Relaxed structures from a DFT study of gaseous GaHI2; name: hydridodiiodogallium

They can include metastable forms and fragments. An ion may have rearranged or come apart. Learned potentials proposed many of the starting structures.

The neutral form of GaHI2 (1 Ga, 1 H and 2 I atoms, singlet), relaxed in ωB97X-D3(BJ):
4
pbc="F F F"
Ga 0.255 -0.028 0.027
H 1.785 -0.201 0.187
I -1.074 -1.545 -1.365
I -0.966 1.774 1.151

The cation of GaHI2 (1 Ga, 1 H and 2 I atoms, charge +1, doublet), relaxed in ωB97X-D3(BJ):
4
pbc="F F F"
Ga -0.459 0.054 -0.313
H -1.702 0.209 -1.182
I 0.815 1.334 1.389
I 1.346 -1.598 0.107

The anion of GaHI2 (1 Ga, 1 H and 2 I atoms, charge -1, doublet), relaxed in ωB97X-D3(BJ):
4
pbc="F F F"
Ga 0.129 -0.401 0.527
H 1.699 -0.24 0.233
I -0.976 -1.362 -1.646
I -0.852 2.003 0.886
